Relaxed crystal structures

Cs2AgYBr6 (Fm-3m), relaxed in HSE06:
{"group": "Fm-3m", "cell": {"a": 11.351}, "sites": [["Cs", "8c", 0.25, 0.25, 0.25], ["Ag", "4a", 0, 0, 0], ["Y", "4b", 0.5, 0.5, 0.5], ["Br", "24e", 0.2546, 0, 0]]}

Cs2AgYBr6 (I4/m), relaxed in HSE06:
{"group": "I4/m", "cell": {"a": 7.943, "c": 11.544}, "sites": [["Cs", "4d", 0, 0.5, 0.25], ["Ag", "2a", 0, 0, 0], ["Y", "2b", 0, 0, 0.5], ["Br", "4e", 0, 0, 0.258], ["Br", "8h", 0.2198, 0.2877, 0]]}

YMoN3 (C2/c), relaxed in HSE06:
{"group": "C2/c", "cell": {"a": 10.964, "b": 9.467, "c": 6.22, "beta": 111.71}, "sites": [["Y", "4e", 0, 0.0876, 0.25], ["Y", "4e", 0, 0.7035, 0.25], ["Mo", "8f", 0.2097, 0.4092, 0.2294], ["N", "8f", 0.1109, 0.1098, 0.6541], ["N", "8f", 0.1329, 0.2454, 0.1586], ["N", "8f", 0.1444, 0.5055, 0.4393]]}
